Relaxed point defects in ZnAl3Zr12 (Im-3m)

Each is one defect in a periodic cell, named by the atoms that it adds and removes. Nearby atoms may have rearranged, and its site needn't be the most stable one. Unless it was free, the lattice is the bulk crystal's, which may come from another functional.

One Zr vacancy (Al12Zn4Zr47), relaxed in r2SCAN:
63
Lattice="-8.7332 -8.7332 0 -8.7332 0 8.7332 17.4665 17.4665 -17.4665" pbc="T T T"
Zr 6.611 8.764 -15.286
Zr 6.561 6.561 -13.106
Al 4.396 8.739 -13.106
Zr 6.615 10.909 -13.13
Zr 10.851 10.909 -13.13
Zn 13.074 13.092 -13.108
Zr 4.365 6.555 -10.912
Zr 6.549 8.743 -10.919
Zr 8.733 10.916 -10.88
Zr 6.558 13.089 -10.921
Zr 10.908 13.089 -10.921
Zr 2.177 6.551 -8.723
Al 4.335 8.74 -8.727
Zn 8.733 8.734 -8.733
Zr 6.535 10.921 -8.727
Al 8.733 13.1 -8.735
Zr 6.556 15.284 -8.723
Zr 2.187 4.361 -6.552
Zr 4.363 6.553 -6.552
Zr 2.123 8.764 -6.553
Zr 6.547 13.094 -6.552
Zr 0 2.185 -6.548
Zr 0 6.504 -6.541
Zr 6.535 8.739 -6.545
Zr 4.342 10.917 -6.55
Zr -2.187 2.181 -4.372
Al 0 4.369 -4.364
Zr 2.172 6.561 -4.373
Al 4.337 8.739 -4.373
Al 0 8.707 -4.332
Zr -4.365 -2.179 -2.179
Zr -2.177 0.01 -2.182
Zr -4.363 2.181 -2.18
Zr 0 2.193 -2.23
Zr -2.172 4.36 -2.172
Zr 2.172 4.36 -2.172
Zr 0 6.545 -2.188
Zr 2.184 8.743 -2.186
Zr -6.611 -6.553 0.031
Al -4.396 -4.373 0.006
Zr -6.549 -2.186 0.01
Al -4.335 0.007 0.007
Zr -6.535 2.188 0.006
Zr -2.123 2.18 0.031
Al -4.337 4.36 0.006
Al 0 4.401 -0.026
Zr -2.184 6.547 0.01
Zr -10.851 -4.397 2.176
Zr -6.615 -4.397 2.176
Zr -4.363 -2.18 2.181
Zr -8.733 -2.146 2.183
Zr -6.535 0.006 2.188
Zr -4.342 2.184 2.184
Zn -13.074 -4.375 4.358
Al -8.733 -4.341 4.392
Zr -10.908 -2.188 4.356
Zr -6.558 -2.188 4.356
Al -8.733 -0.002 4.367
Zr -6.547 2.181 4.361
Zr -8.733 -2.188 6.545
Zr -13.104 -6.552 6.553
Zr -6.556 0.01 6.551
Zn -8.733 -0.032 8.701

One Zn vacancy (Al12Zn3Zr48), relaxed in r2SCAN:
63
Lattice="-8.7332 -8.7332 0 -8.7332 0 8.7332 17.4665 17.4665 -17.4665" pbc="T T T"
Zr 6.552 6.552 -13.098
Al 8.733 8.733 -13.125
Zr 6.552 10.914 -13.098
Zr 10.914 10.914 -13.098
Zn 13.1 13.1 -13.1
Zr 4.369 6.552 -10.914
Zr 6.551 8.733 -10.915
Zr 4.369 10.914 -10.914
Zr 8.733 10.915 -10.915
Zr 6.552 13.098 -10.914
Zr 10.914 13.098 -10.914
Zr 2.182 2.182 -8.733
Al 4.367 4.367 -8.733
Zr 2.209 6.524 -8.733
Zr 6.551 6.551 -8.733
Al 4.342 8.733 -8.733
Zn 8.733 8.733 -8.733
Zr 6.551 10.915 -8.733
Al 8.733 13.125 -8.733
Zr 0 2.182 -6.551
Zr 2.181 4.365 -6.552
Zr 4.369 6.552 -6.552
Zr 6.551 8.733 -6.551
Zr 4.369 10.914 -6.552
Zr 6.552 13.098 -6.552
Zr 0 6.524 -6.524
Zr 2.209 8.733 -6.524
Zr -2.181 -2.181 -4.369
Zr -2.181 2.181 -4.369
Zr 2.181 2.181 -4.369
Al 0 4.367 -4.367
Zn 4.367 4.367 -4.367
Zr 2.181 6.552 -4.365
Al 4.367 8.733 -4.367
Al 0 0 -4.342
Zr -4.369 -2.181 -2.181
Zr -2.209 0 -2.209
Zr -4.369 2.181 -2.181
Zr 0 2.209 -2.209
Zr -2.181 4.369 -2.181
Zr 2.181 4.369 -2.181
Zr 0 6.551 -2.182
Zr 2.182 8.733 -2.182
Zr -6.524 -6.524 0
Al -4.367 -4.367 0
Zr -6.551 -2.182 0
Zr -2.209 -2.209 0
Al -4.342 0 0
Zr -2.209 2.209 0
Al 0 4.342 0
Zr -8.733 -6.524 2.209
Zr -6.552 -4.365 2.181
Zr -8.733 -2.182 2.182
Zr -4.369 -2.181 2.181
Zr -6.551 0 2.182
Zr -2.209 0 2.209
Zr -4.369 2.181 2.181
Zr -2.181 4.369 2.181
Al -8.733 -4.367 4.367
Zr -6.552 -2.181 4.365
Al -4.367 0 4.367
Zr -8.733 -2.209 6.524
Zr -6.524 0 6.524

One Al vacancy (Al11Zn4Zr48), relaxed in r2SCAN:
63
Lattice="-8.7332 -8.7332 0 -8.7332 0 8.7332 17.4665 17.4665 -17.4665" pbc="T T T"
Zr 6.547 8.732 -15.278
Al 8.733 8.761 -13.1
Zr 6.528 10.89 -13.1
Zn 13.076 13.1 -13.1
Zr 2.206 4.367 -10.89
Zr 4.367 6.55 -10.916
Zr 6.547 8.732 -10.922
Zr 8.733 10.896 -10.896
Zr 6.528 13.1 -10.89
Al 8.733 13.1 -8.761
Zr 2.186 2.188 -8.732
Al 4.367 4.367 -8.733
Zr 2.186 6.545 -8.732
Al 4.367 8.733 -8.733
Zn 8.733 8.733 -8.733
Zr 6.547 10.922 -8.732
Zr 6.547 15.278 -8.732
Zr 4.366 6.55 -6.55
Zr 4.367 10.916 -6.55
Zr -2.186 0.001 -6.545
Zr 0 2.191 -6.542
Zr -2.169 4.367 -6.548
Zr 2.169 4.367 -6.548
Zr 0 6.542 -6.542
Zr 2.186 8.732 -6.545
Zr -2.206 -2.157 -4.367
Zr -2.169 2.185 -4.367
Zr 2.169 2.185 -4.367
Al 0 4.367 -4.367
Zr -2.169 6.548 -4.367
Zr 2.169 6.548 -4.367
Al 4.367 8.733 -4.367
Zr 2.206 10.89 -4.367
Zr -4.367 -2.183 -2.183
Zr -2.186 0.001 -2.188
Zr -4.366 2.183 -2.183
Zr 0 2.191 -2.191
Zr -2.169 4.367 -2.185
Zr 2.169 4.367 -2.185
Zr 0 6.542 -2.191
Zr 2.186 8.732 -2.188
Zr -6.547 -6.545 -0.001
Al -8.733 -4.367 0.028
Al -4.367 -4.367 0
Zr -6.547 -2.188 -0.001
Al -4.367 0 0
Zn 0 0 0
Zr -2.186 2.188 -0.001
Zr -2.186 6.545 -0.001
Zr -8.733 -6.57 2.163
Zr -6.528 -4.367 2.157
Zr -8.733 -2.163 2.163
Zr -4.366 -2.183 2.183
Zr -6.547 0.001 2.188
Zr -4.367 2.183 2.183
Zr -2.206 4.367 2.157
Zn -13.076 -4.367 4.367
Zr -6.528 -2.157 4.367
Al -8.733 -0.028 4.367
Al -4.367 0 4.367
Zr -6.547 0.001 6.545
Zr -13.1 -6.55 6.55
Zr -8.733 -2.163 6.57
